Relaxed structures from a DFT study of P on Si's site at the Si core of the basal 30° Shockley partial in SiC (P63mc)

They can include metastable forms and reference structures, such as a clean host or a free molecule. Learned potentials proposed many of the starting structures, and made any amorphous part.

The defect in the dipole's cell (C448PSi447, charge +1), relaxed in r2SCAN:
896
Lattice="19.1785 -20.1684 -0.681 18.2296 20.1684 0.7312 0 0 12.3107" pbc="T T T"
Si 11.869 0.265 0.046
Si 20.816 -2.201 0.133
C 15.396 -0.33 0.087
C 17.269 -17.957 0.193
Si 20.835 -17.332 0.196
C 20.887 -15.442 0.249
C 20.897 -5.353 0.242
Si 19.104 -4.729 0.229
C 19.053 -2.834 0.159
C 24.432 -2.799 0.184
Si 15.491 -2.219 0.193
Si 26.205 -2.147 0.195
C 15.552 -15.435 0.286
Si 19.114 -14.808 0.26
C 19.14 -12.913 0.291
C 24.501 -12.926 0.314
Si 15.586 -12.287 0.325
Si 20.926 -12.289 0.292
C 15.592 -10.404 0.325
C 20.932 -10.397 0.303
Si 17.369 -9.772 0.302
Si 22.714 -9.763 0.324
C 17.362 -7.879 0.285
C 22.707 -7.859 0.318
Si 15.582 -7.261 0.299
Si 20.918 -7.245 0.284
C 15.563 -5.376 0.272
Si 13.782 -4.756 0.312
Si 24.472 -4.699 0.277
C 13.742 -2.863 0.276
Si 10.249 -2.318 0.337
C 13.805 -12.904 0.365
C 10.257 -10.392 0.428
C 26.288 -10.403 0.384
Si 12.037 -9.774 0.376
C 12.033 -7.893 0.357
Si 10.253 -7.285 0.418
Si 26.284 -7.216 0.391
C 10.249 -5.414 0.421
C 26.28 -5.299 0.357
Si 28.071 -9.77 0.451
C 28.067 -7.855 0.477
Si 8.479 -4.784 0.496
Si 29.896 -4.702 0.542
C 8.486 -2.907 0.535
C 31.672 -5.349 0.596
C 29.937 -2.796 0.604
Si 8.667 0.248 0.592
C 3.219 -2.845 0.666
Si 4.998 -2.221 0.65
Si 31.755 -2.197 0.69
C 5.072 -0.327 0.749
C 31.87 -0.299 0.844
Si 3.325 0.312 0.777
Si 35.421 0.321 0.838
Si 30.153 0.359 0.903
C 3.424 2.203 0.874
Si 7.05 2.787 0.938
C 8.847 2.115 0.989
C 30.208 2.247 1.027
Si 33.743 2.847 0.963
C 7.09 4.686 0.996
Si 5.303 5.338 0.964
Si 7.112 7.86 1.04
Si 28.499 2.983 1.131
Si 10.698 5.296 1.122
Si 32.021 5.377 1.07
C 10.69 7.212 1.124
C 28.488 4.823 1.168
Si 26.708 5.423 1.239
C 26.708 7.295 1.232
Si 12.473 7.852 1.206
Si 28.487 7.906 1.173
C 12.465 9.754 1.216
Si 24.926 10.4 1.228
C 24.929 12.28 1.223
Si 12.473 12.921 1.247
C 24.993 2.254 1.312
C 12.498 4.684 1.258
C 23.182 4.753 1.322
Si 16.076 5.35 1.328
Si 21.401 5.375 1.343
C 16.053 7.246 1.284
C 21.385 7.265 1.31
Si 17.828 7.876 1.304
Si 23.153 7.897 1.284
C 17.818 9.765 1.292
C 23.15 9.775 1.266
Si 14.249 10.389 1.261
Si 19.596 10.399 1.292
C 14.253 12.291 1.282
C 19.603 12.292 1.3
Si 17.828 12.915 1.308
Si 23.158 12.909 1.27
C 17.852 14.805 1.339
C 23.174 14.791 1.301
Si 16.082 15.437 1.338
Si 21.41 15.431 1.337
Si 25.052 0.364 1.421
C 14.341 2.189 1.422
C 19.707 2.216 1.428
Si 12.524 2.786 1.354
Si 17.916 2.838 1.427
Si 23.213 2.87 1.37
C 17.866 4.726 1.358
C 16.131 17.334 1.4
Si 17.923 17.963 1.417
C 23.344 -0.299 1.529
Si 19.805 0.321 1.535
C 18 19.859 1.496
C 18.061 -0.322 1.575
Si 14.452 0.298 1.6
C 19.93 -17.959 1.721
Si 18.168 -17.328 1.74
C 16.395 -2.846 1.732
C 21.732 -2.822 1.695
Si 18.15 -2.21 1.686
Si 23.5 -2.184 1.687
C 12.663 -0.352 1.694
C 18.215 -15.439 1.794
Si 16.448 -14.804 1.825
Si 21.793 -14.815 1.798
C 21.818 -12.915 1.828
Si 18.252 -12.289 1.835
C 18.26 -10.401 1.84
Si 20.039 -9.768 1.838
C 14.694 -7.881 1.847
C 20.031 -7.871 1.825
Si 18.247 -7.253 1.817
C 18.226 -5.365 1.78
C 23.583 -5.33 1.82
Si 16.441 -4.739 1.793
Si 21.781 -4.719 1.775
C 27.205 -2.724 1.812
Si 12.828 -2.234 1.808
C 16.471 -12.913 1.855
Si 12.925 -12.274 1.915
Si 23.606 -12.294 1.851
C 12.927 -10.399 1.907
C 23.61 -10.395 1.869
Si 14.703 -9.771 1.867
Si 25.393 -9.761 1.914
C 25.388 -7.847 1.92
Si 12.913 -7.266 1.883
Si 23.597 -7.23 1.862
C 12.894 -5.38 1.867
Si 11.113 -4.758 1.944
Si 27.191 -4.665 1.902
Si 9.364 -9.774 1.975
C 9.362 -7.9 1.962
Si 7.589 -7.276 2.022
Si 28.966 -7.228 2.033
C 7.598 -5.401 2.045
C 28.976 -5.317 2.05
C 11.067 -2.832 1.951
Si 5.838 -4.75 2.105
Si 7.665 -2.259 2.117
Si 29.036 -2.173 2.137
Si 32.583 -4.724 2.159
C 5.875 -2.856 2.163
C 32.631 -2.825 2.227
Si 2.348 -2.209 2.216
C 7.825 -0.367 2.195
Si 34.433 -2.203 2.266
C 2.418 -0.314 2.293
Si 0.667 0.319 2.316
Si 6.025 0.287 2.277
P 27.622 0.559 2.316
C 34.516 -0.306 2.366
Si 32.763 0.332 2.405
C 6.125 2.175 2.445
Si 4.344 2.82 2.43
C 29.209 -0.255 2.458
C 32.845 2.219 2.498
C 4.394 4.713 2.487
Si 9.78 2.727 2.619
Si 31.1 2.867 2.571
C 9.791 4.646 2.625
C 31.125 4.75 2.616
Si 8.001 5.309 2.559
C 8.008 7.222 2.585
C 27.622 2.314 2.692
Si 29.373 5.419 2.697
C 29.376 7.292 2.704
Si 9.793 7.849 2.653
C 9.787 9.756 2.679
Si 11.57 10.391 2.745
Si 25.835 2.914 2.823
C 25.835 4.779 2.796
Si 13.395 5.329 2.799
Si 24.053 5.395 2.845
C 13.376 7.231 2.76
C 24.046 7.278 2.821
Si 15.154 7.866 2.811
Si 20.493 7.885 2.846
Si 25.817 7.905 2.777
C 15.144 9.76 2.807
C 20.486 9.77 2.83
C 25.816 9.776 2.759
Si 16.926 10.394 2.829
Si 22.262 10.403 2.81
C 11.57 12.301 2.772
C 16.932 12.291 2.842
C 22.268 12.29 2.811
Si 15.153 12.914 2.83
Si 20.495 12.915 2.839
C 11.607 2.136 2.896
C 22.357 2.23 2.93
Si 15.239 2.824 2.95
C 15.192 4.713 2.867
C 20.528 4.736 2.893
Si 18.744 5.362 2.89
C 18.722 7.255 2.85
C 15.178 14.808 2.862
C 20.516 14.801 2.87
Si 18.75 15.435 2.888
C 18.794 17.33 2.946
C 26.103 -0.224 2.965
Si 22.444 0.338 3.047
C 17.039 2.206 2.975
Si 20.573 2.849 2.953
C 15.405 -0.334 3.132
C 20.702 -0.311 3.093
Si 17.149 0.311 3.089
C 19.052 -2.833 3.239
Si 20.814 -2.199 3.213
C 17.269 -17.957 3.269
Si 20.837 -17.333 3.272
C 20.887 -15.442 3.327
Si 19.114 -14.809 3.338
C 15.563 -5.376 3.346
C 20.897 -5.352 3.321
Si 19.104 -4.729 3.308
C 13.743 -2.867 3.333
C 24.459 -2.773 3.26
Si 15.492 -2.223 3.258
Si 26.251 -2.131 3.283
Si 11.792 0.255 3.295
C 15.552 -15.435 3.363
C 13.806 -12.905 3.442
C 19.14 -12.913 3.369
C 24.499 -12.923 3.392
Si 15.586 -12.287 3.402
Si 20.926 -12.29 3.369
C 15.592 -10.404 3.4
C 20.932 -10.398 3.38
Si 17.369 -9.772 3.379
Si 22.714 -9.764 3.401
C 12.033 -7.894 3.434
C 17.362 -7.879 3.361
C 22.706 -7.861 3.395
Si 15.582 -7.261 3.376
Si 20.917 -7.245 3.362
C 26.285 -5.298 3.434
Si 13.783 -4.758 3.384
Si 24.483 -4.689 3.355
C 10.256 -10.391 3.505
C 26.288 -10.402 3.462
Si 12.037 -9.774 3.452
Si 28.071 -9.769 3.528
Si 10.253 -7.286 3.486
Si 26.285 -7.215 3.469
C 10.248 -5.416 3.492
C 28.067 -7.854 3.554
Si 8.476 -4.79 3.585
Si 29.894 -4.699 3.623
C 8.474 -2.917 3.646
Si 10.229 -2.316 3.598
C 31.67 -5.347 3.674
C 3.219 -2.844 3.737
C 29.93 -2.79 3.686
Si 4.999 -2.221 3.72
Si 31.748 -2.189 3.772
C 5.081 -0.326 3.792
Si 3.328 0.312 3.834
Si 8.593 0.263 3.841
C 31.841 -0.293 3.925
Si 35.422 0.321 3.916
C 3.427 2.202 3.948
Si 30.095 0.362 4.025
Si 7.036 2.803 4.023
Si 33.743 2.848 4.041
Si 5.3 5.343 4.043
C 8.812 2.139 4.086
C 30.203 2.241 4.111
C 7.082 4.696 4.075
Si 32.021 5.376 4.149
Si 7.111 7.86 4.118
C 10.218 -0.507 4.16
Si 28.477 2.916 4.242
C 28.479 4.787 4.237
Si 10.7 5.297 4.196
C 10.691 7.212 4.2
C 12.503 4.688 4.33
Si 26.71 5.414 4.32
C 26.709 7.29 4.309
Si 12.473 7.852 4.283
Si 28.486 7.907 4.25
C 12.465 9.754 4.293
C 23.15 9.775 4.343
Si 14.249 10.389 4.339
Si 24.926 10.401 4.305
C 24.929 12.281 4.3
Si 12.472 12.922 4.326
Si 23.159 12.909 4.345
C 25.003 2.262 4.39
Si 12.537 2.796 4.425
Si 23.22 2.868 4.447
C 17.865 4.725 4.437
C 23.184 4.752 4.399
Si 16.075 5.348 4.406
Si 21.403 5.374 4.419
C 16.052 7.245 4.361
C 21.385 7.264 4.387
Si 17.827 7.876 4.382
Si 23.153 7.897 4.362
C 17.818 9.765 4.37
Si 19.596 10.399 4.37
C 14.252 12.292 4.359
C 19.603 12.292 4.377
Si 17.828 12.915 4.386
C 17.852 14.805 4.417
C 23.174 14.792 4.374
Si 16.082 15.437 4.416
Si 21.41 15.431 4.412
Si 25.123 0.38 4.508
C 14.358 2.191 4.494
C 19.705 2.215 4.507
Si 17.914 2.836 4.505
C 16.131 17.333 4.477
Si 17.923 17.963 4.495
C 23.378 -0.287 4.578
Si 19.797 0.32 4.614
C 18 19.859 4.574
C 18.043 -0.32 4.655
Si 14.537 0.297 4.662
C 19.932 -17.96 4.798
Si 18.168 -17.329 4.817
C 16.384 -2.843 4.811
C 21.739 -2.817 4.768
Si 18.143 -2.209 4.764
Si 23.509 -2.173 4.763
C 12.848 -0.367 4.751
C 18.215 -15.44 4.872
Si 16.447 -14.805 4.903
Si 21.79 -14.811 4.876
C 16.47 -12.912 4.933
C 21.817 -12.913 4.907
Si 18.252 -12.289 4.913
Si 23.606 -12.294 4.929
C 18.259 -10.401 4.918
C 23.61 -10.395 4.947
Si 14.707 -9.777 4.945
Si 20.038 -9.768 4.916
C 14.705 -7.895 4.925
C 20.029 -7.871 4.902
Si 18.245 -7.253 4.894
Si 23.598 -7.23 4.936
C 12.928 -5.419 4.944
C 18.223 -5.364 4.858
C 23.585 -5.331 4.892
Si 16.436 -4.738 4.871
Si 21.784 -4.716 4.851
C 27.201 -2.729 4.897
Si 12.874 -2.261 4.881
Si 12.923 -12.275 4.991
C 12.927 -10.399 4.984
Si 25.394 -9.761 4.991
C 9.365 -7.892 5.041
C 25.389 -7.846 4.997
Si 12.93 -7.286 4.961
Si 11.154 -4.838 5.018
Si 27.19 -4.662 4.982
C 11.168 -3.009 5.02
Si 9.365 -9.771 5.053
Si 7.588 -7.277 5.101
Si 28.966 -7.227 5.111
C 7.59 -5.406 5.125
C 28.975 -5.317 5.128
Si 5.828 -4.756 5.183
Si 32.584 -4.725 5.236
C 5.843 -2.87 5.243
Si 7.602 -2.251 5.199
Si 29.024 -2.149 5.227
C 32.633 -2.826 5.301
Si 2.354 -2.209 5.293
Si 34.433 -2.202 5.342
C 7.614 -0.357 5.296
C 2.436 -0.313 5.37
C 34.519 -0.306 5.438
Si 0.674 0.318 5.393
Si 5.928 0.303 5.368
C 29.158 -0.262 5.523
Si 32.769 0.331 5.471
C 6.1 2.189 5.525
Si 4.333 2.832 5.51
C 32.845 2.22 5.573
Si 31.099 2.866 5.646
C 4.388 4.721 5.566
Si 8.003 5.31 5.636
Si 9.799 2.74 5.687
C 9.797 4.653 5.702
C 31.125 4.75 5.692
C 8.008 7.223 5.662
Si 9.793 7.848 5.73
C 27.589 2.368 5.782
Si 29.37 5.416 5.763
C 13.374 7.229 5.839
C 29.375 7.29 5.775
C 9.787 9.756 5.757
C 25.816 9.778 5.836
Si 11.57 10.391 5.823
C 11.57 12.301 5.849
C 10.244 -0.515 5.9
Si 25.837 2.933 5.905
C 15.19 4.713 5.948
C 25.821 4.797 5.878
Si 13.393 5.326 5.88
Si 24.049 5.402 5.923
C 18.722 7.255 5.927
C 24.042 7.283 5.899
Si 15.154 7.865 5.888
Si 20.493 7.885 5.924
Si 25.817 7.905 5.854
C 15.144 9.759 5.884
C 20.487 9.77 5.907
Si 16.925 10.394 5.906
Si 22.262 10.403 5.887
C 16.932 12.291 5.92
C 22.269 12.291 5.888
Si 15.153 12.914 5.908
Si 20.496 12.915 5.917
C 15.178 14.807 5.939
C 20.518 14.802 5.948
C 25.952 -0.286 6.046
C 11.638 2.154 5.956
C 22.363 2.23 6.006
Si 15.235 2.823 6.031
Si 20.577 2.848 6.029
C 20.53 4.735 5.97
Si 18.745 5.361 5.967
Si 18.751 15.436 5.965
C 18.797 17.331 6.023
Si 22.461 0.337 6.113
C 17.036 2.206 6.057
C 15.397 -0.33 6.242
C 20.714 -0.311 6.163
Si 11.869 0.265 6.202
Si 17.146 0.311 6.186
Si 27.59 0.552 6.153
C 17.267 -17.958 6.347
C 19.054 -2.833 6.313
C 24.434 -2.799 6.34
Si 15.491 -2.219 6.348
Si 20.818 -2.2 6.288
Si 20.835 -17.332 6.351
C 15.55 -15.435 6.441
C 20.886 -15.442 6.405
Si 19.114 -14.808 6.416
C 19.14 -12.913 6.446
Si 20.926 -12.289 6.447
C 17.362 -7.879 6.44
Si 20.918 -7.244 6.439
C 15.562 -5.376 6.427
C 20.898 -5.352 6.396
Si 19.105 -4.729 6.384
Si 24.473 -4.698 6.433
C 13.743 -2.863 6.431
Si 26.208 -2.141 6.354
C 13.804 -12.905 6.52
C 24.501 -12.926 6.469
Si 15.585 -12.288 6.481
C 15.592 -10.404 6.481
C 20.932 -10.397 6.458
C 26.288 -10.402 6.539
Si 12.037 -9.774 6.531
Si 17.369 -9.772 6.458
Si 22.714 -9.763 6.478
C 12.033 -7.894 6.512
C 22.707 -7.859 6.472
Si 15.582 -7.261 6.454
Si 26.285 -7.214 6.547
C 26.281 -5.298 6.513
Si 13.782 -4.756 6.467
Si 10.25 -2.318 6.492
C 10.257 -10.393 6.582
Si 28.071 -9.769 6.606
C 28.067 -7.854 6.631
Si 10.253 -7.285 6.573
C 10.249 -5.414 6.577
Si 8.479 -4.785 6.651
Si 29.897 -4.701 6.699
C 8.486 -2.907 6.691
Si 8.666 0.248 6.747
C 31.673 -5.349 6.752
C 3.219 -2.845 6.821
C 29.939 -2.801 6.759
Si 4.998 -2.221 6.806
Si 31.754 -2.193 6.846
C 5.072 -0.327 6.904
Si 3.324 0.312 6.932
C 31.877 -0.297 6.994
Si 35.418 0.321 6.992
C 3.424 2.203 7.029
Si 30.144 0.345 7.074
C 8.847 2.115 7.145
Si 7.05 2.787 7.093
Si 33.74 2.846 7.118
Si 5.303 5.338 7.12
C 30.201 2.241 7.184
C 7.09 4.686 7.151
Si 32.018 5.376 7.226
Si 7.112 7.86 7.196
Si 28.481 2.972 7.303
C 28.488 4.824 7.319
Si 10.698 5.296 7.277
C 10.69 7.212 7.279
Si 28.487 7.904 7.328
C 12.498 4.684 7.414
Si 26.709 5.423 7.397
C 16.053 7.246 7.439
C 26.708 7.296 7.387
Si 12.473 7.852 7.361
Si 23.153 7.898 7.44
C 12.465 9.754 7.371
C 17.818 9.765 7.448
C 23.15 9.776 7.421
Si 14.249 10.389 7.417
Si 19.597 10.399 7.448
Si 24.926 10.4 7.383
C 14.253 12.291 7.437
C 24.929 12.28 7.378
Si 12.473 12.921 7.403
Si 23.158 12.909 7.425
C 25 2.252 7.471
Si 12.524 2.786 7.509
Si 23.222 2.867 7.528
C 17.867 4.726 7.514
C 23.183 4.752 7.478
Si 16.077 5.35 7.483
Si 21.403 5.374 7.498
C 21.384 7.264 7.465
Si 17.828 7.876 7.46
C 19.603 12.292 7.455
Si 17.828 12.915 7.463
C 17.852 14.805 7.494
C 23.174 14.791 7.456
Si 16.081 15.438 7.494
Si 21.41 15.431 7.492
Si 25.072 0.353 7.594
C 14.341 2.189 7.578
C 19.709 2.215 7.583
Si 17.917 2.837 7.582
C 16.13 17.334 7.555
Si 17.922 17.963 7.572
C 17.998 19.859 7.65
C 18.063 -0.322 7.729
C 23.345 -0.298 7.681
Si 19.809 0.321 7.689
C 21.731 -2.822 7.85
Si 18.151 -2.21 7.841
Si 23.499 -2.184 7.844
C 12.664 -0.352 7.85
Si 14.452 0.298 7.755
C 19.929 -17.959 7.876
Si 18.167 -17.329 7.895
C 18.214 -15.44 7.949
C 18.226 -5.364 7.935
Si 16.441 -4.739 7.948
Si 21.781 -4.719 7.93
C 16.395 -2.846 7.887
Si 16.447 -14.805 7.98
Si 21.793 -14.815 7.953
C 16.47 -12.913 8.01
C 21.818 -12.916 7.984
Si 18.252 -12.289 7.99
Si 23.606 -12.294 8.006
C 18.259 -10.402 7.995
C 23.609 -10.395 8.024
Si 14.702 -9.771 8.022
Si 20.039 -9.768 7.993
C 14.694 -7.881 8.002
C 20.031 -7.871 7.979
Si 12.913 -7.266 8.039
Si 18.247 -7.253 7.972
Si 23.597 -7.232 8.016
C 12.894 -5.38 8.022
C 23.582 -5.334 7.974
C 27.207 -2.72 7.971
Si 12.828 -2.234 7.963
Si 12.924 -12.274 8.07
C 12.927 -10.399 8.062
Si 9.364 -9.774 8.13
Si 25.394 -9.761 8.069
C 9.362 -7.9 8.117
C 25.388 -7.847 8.075
Si 11.114 -4.758 8.099
Si 27.192 -4.658 8.058
C 11.067 -2.832 8.106
Si 7.589 -7.276 8.177
Si 28.966 -7.226 8.189
C 7.598 -5.401 8.2
C 28.976 -5.317 8.206
Si 5.838 -4.75 8.26
Si 32.582 -4.724 8.315
C 5.875 -2.856 8.319
Si 7.665 -2.259 8.272
Si 29.05 -2.162 8.3
C 32.63 -2.825 8.383
Si 2.347 -2.209 8.371
Si 34.432 -2.202 8.422
C 7.826 -0.367 8.351
C 2.417 -0.313 8.448
Si 6.025 0.287 8.432
C 34.517 -0.306 8.522
Si 0.665 0.319 8.471
Si 27.633 0.549 8.51
C 29.27 -0.294 8.618
Si 32.762 0.329 8.559
C 6.125 2.175 8.6
Si 4.344 2.82 8.585
C 4.394 4.713 8.643
C 32.844 2.218 8.653
Si 31.095 2.863 8.723
Si 8.001 5.309 8.715
C 8.008 7.222 8.74
Si 9.78 2.727 8.775
C 9.791 4.646 8.781
C 31.124 4.749 8.772
Si 9.793 7.849 8.808
C 9.787 9.756 8.834
C 27.619 2.367 8.867
Si 29.37 5.418 8.85
C 13.376 7.231 8.915
C 29.375 7.293 8.86
Si 25.816 7.905 8.932
C 25.815 9.777 8.914
Si 11.57 10.391 8.901
C 11.57 12.301 8.927
Si 25.851 2.921 8.98
C 15.192 4.713 9.023
C 20.528 4.736 9.049
C 25.827 4.791 8.954
Si 13.395 5.329 8.955
Si 18.744 5.361 9.045
Si 24.052 5.399 9
C 18.721 7.255 9.005
C 24.043 7.282 8.976
Si 15.154 7.866 8.966
Si 20.493 7.885 9.001
C 15.144 9.759 8.962
C 20.486 9.77 8.985
Si 16.926 10.394 8.984
Si 22.262 10.403 8.965
C 16.932 12.291 8.998
C 22.268 12.29 8.966
Si 15.153 12.914 8.986
Si 20.495 12.915 8.994
C 15.178 14.808 9.017
C 20.516 14.801 9.025
Si 18.749 15.436 9.043
C 26.054 -0.248 9.15
C 11.607 2.136 9.052
C 17.039 2.206 9.13
C 22.358 2.229 9.085
Si 15.239 2.824 9.105
Si 20.575 2.848 9.108
C 18.793 17.33 9.101
C 20.702 -0.312 9.249
Si 17.15 0.31 9.243
Si 22.445 0.336 9.201
C 15.405 -0.334 9.287
C 17.269 -17.957 9.425
Si 20.836 -17.333 9.427
C 19.051 -2.834 9.394
C 24.448 -2.788 9.416
Si 15.492 -2.223 9.413
Si 20.814 -2.2 9.368
Si 26.233 -2.122 9.433
C 15.552 -15.435 9.519
C 20.887 -15.442 9.482
Si 19.114 -14.809 9.493
C 19.14 -12.914 9.524
C 24.499 -12.923 9.547
Si 20.926 -12.29 9.524
C 20.932 -10.398 9.535
Si 17.369 -9.772 9.534
C 17.362 -7.879 9.516
Si 15.583 -7.261 9.531
Si 20.917 -7.245 9.517
C 15.564 -5.376 9.501
C 20.896 -5.353 9.476
Si 13.783 -4.758 9.539
Si 19.104 -4.729 9.463
Si 24.478 -4.693 9.51
C 13.744 -2.867 9.488
Si 11.792 0.255 9.45
C 13.806 -12.904 9.598
Si 15.586 -12.287 9.557
C 15.592 -10.404 9.555
C 26.288 -10.403 9.617
Si 12.037 -9.774 9.607
Si 22.713 -9.764 9.556
C 12.033 -7.893 9.589
C 22.705 -7.862 9.55
Si 10.253 -7.287 9.641
Si 26.285 -7.214 9.623
C 10.248 -5.417 9.647
C 26.283 -5.299 9.589
C 10.257 -10.391 9.661
Si 28.071 -9.769 9.683
C 28.067 -7.854 9.709
Si 8.476 -4.79 9.74
C 31.672 -5.35 9.83
Si 29.895 -4.703 9.781
C 8.474 -2.917 9.801
Si 10.229 -2.317 9.753
C 3.219 -2.844 9.892
C 29.934 -2.802 9.85
Si 4.999 -2.221 9.875
Si 31.749 -2.189 9.93
C 5.081 -0.327 9.947
Si 3.328 0.312 9.989
Si 8.593 0.263 9.996
C 31.855 -0.294 10.093
Si 35.422 0.321 10.072
C 3.427 2.202 10.103
Si 30.103 0.355 10.163
C 8.812 2.139 10.241
Si 7.036 2.803 10.178
Si 33.743 2.847 10.194
C 7.082 4.696 10.231
Si 5.3 5.343 10.198
C 10.218 -0.507 10.315
C 30.205 2.239 10.27
Si 32.021 5.377 10.302
Si 7.111 7.86 10.273
Si 28.478 2.927 10.385
C 28.483 4.798 10.405
Si 10.7 5.297 10.352
C 10.691 7.212 10.355
Si 12.473 7.852 10.438
Si 28.486 7.908 10.406
C 12.465 9.754 10.449
C 25 2.262 10.547
C 12.503 4.689 10.485
Si 26.711 5.418 10.473
C 16.052 7.245 10.517
C 21.384 7.265 10.542
C 26.709 7.294 10.465
Si 17.827 7.876 10.537
Si 23.153 7.898 10.517
C 17.818 9.765 10.525
C 23.15 9.776 10.499
Si 14.249 10.389 10.494
Si 19.596 10.399 10.525
Si 24.926 10.401 10.46
C 14.253 12.291 10.515
C 19.603 12.292 10.533
C 24.929 12.281 10.455
Si 12.473 12.921 10.481
Si 17.828 12.915 10.541
Si 23.159 12.909 10.501
C 23.174 14.792 10.529
Si 25.108 0.373 10.65
C 14.358 2.191 10.65
Si 12.537 2.796 10.58
Si 23.221 2.869 10.601
C 17.865 4.725 10.592
C 23.182 4.754 10.554
Si 16.075 5.348 10.561
Si 21.402 5.375 10.575
C 17.852 14.805 10.573
Si 16.082 15.437 10.572
Si 21.41 15.432 10.567
C 16.131 17.333 10.633
C 23.367 -0.29 10.745
C 19.704 2.215 10.662
Si 17.914 2.836 10.66
Si 17.923 17.963 10.65
C 18 19.859 10.73
C 18.043 -0.32 10.811
Si 14.537 0.297 10.817
Si 19.796 0.32 10.769
C 21.735 -2.82 10.925
Si 18.143 -2.209 10.919
Si 23.503 -2.178 10.914
C 12.848 -0.367 10.906
C 19.933 -17.96 10.953
Si 18.169 -17.329 10.972
C 18.215 -15.44 11.027
Si 21.79 -14.811 11.031
Si 18.245 -7.253 11.05
C 18.223 -5.364 11.014
C 23.583 -5.334 11.048
Si 16.436 -4.738 11.026
Si 21.783 -4.718 11.007
C 16.384 -2.843 10.966
Si 12.874 -2.261 11.036
Si 16.448 -14.804 11.058
C 16.47 -12.912 11.088
C 21.817 -12.913 11.062
Si 12.925 -12.273 11.147
Si 18.252 -12.289 11.068
Si 23.606 -12.294 11.084
C 12.928 -10.398 11.14
C 18.259 -10.401 11.073
C 23.61 -10.395 11.103
Si 14.708 -9.777 11.1
Si 20.038 -9.768 11.071
Si 25.394 -9.761 11.146
C 14.705 -7.894 11.08
C 20.03 -7.871 11.058
Si 12.93 -7.286 11.116
Si 23.597 -7.232 11.092
C 12.928 -5.419 11.1
Si 27.188 -4.663 11.135
C 27.196 -2.73 11.052
Si 9.366 -9.77 11.209
C 9.365 -7.892 11.196
C 25.388 -7.847 11.152
Si 11.154 -4.838 11.173
C 11.168 -3.009 11.176
Si 7.588 -7.277 11.257
Si 28.966 -7.228 11.267
C 7.59 -5.406 11.281
C 28.973 -5.32 11.285
Si 5.828 -4.756 11.339
Si 32.584 -4.726 11.391
C 5.843 -2.87 11.398
Si 7.602 -2.251 11.354
Si 2.355 -2.209 11.449
Si 29.018 -2.156 11.377
C 32.635 -2.828 11.459
Si 34.435 -2.203 11.498
C 7.614 -0.357 11.451
C 2.436 -0.313 11.525
Si 0.675 0.318 11.549
Si 5.928 0.303 11.524
C 34.523 -0.307 11.598
Si 32.774 0.331 11.627
C 29.146 -0.259 11.687
C 6.1 2.189 11.68
C 32.849 2.219 11.73
Si 4.333 2.832 11.665
C 4.388 4.721 11.721
Si 9.8 2.74 11.842
Si 31.105 2.869 11.793
C 31.127 4.752 11.848
Si 8.003 5.31 11.791
C 8.008 7.223 11.818
C 9.797 4.653 11.857
Si 29.374 5.423 11.918
C 29.376 7.294 11.935
Si 9.793 7.848 11.886
C 9.787 9.756 11.912
C 27.59 2.359 11.951
C 25.822 4.797 12.033
Si 13.393 5.326 12.036
C 13.374 7.229 11.994
Si 15.154 7.865 12.044
Si 25.817 7.906 12.009
C 15.144 9.759 12.04
C 25.816 9.778 11.992
Si 11.57 10.391 11.978
Si 22.262 10.403 12.043
C 11.569 12.301 12.005
C 22.269 12.291 12.044
C 10.244 -0.515 12.055
C 11.638 2.154 12.111
Si 25.831 2.934 12.055
C 15.19 4.713 12.103
C 20.529 4.736 12.126
Si 18.745 5.361 12.122
Si 24.048 5.403 12.077
C 18.722 7.255 12.083
C 24.043 7.284 12.054
Si 20.493 7.886 12.079
C 20.487 9.771 12.063
Si 16.925 10.394 12.062
C 16.932 12.291 12.075
Si 15.154 12.914 12.063
Si 20.496 12.915 12.072
C 15.179 14.807 12.095
C 20.518 14.802 12.103
Si 18.751 15.436 12.121
C 25.954 -0.281 12.213
C 17.036 2.206 12.212
C 22.359 2.23 12.161
Si 15.235 2.823 12.186
Si 20.575 2.849 12.184
C 18.797 17.331 12.179
C 20.709 -0.312 12.322
Si 17.145 0.311 12.342
Si 22.453 0.337 12.267
Si 27.578 0.55 12.266
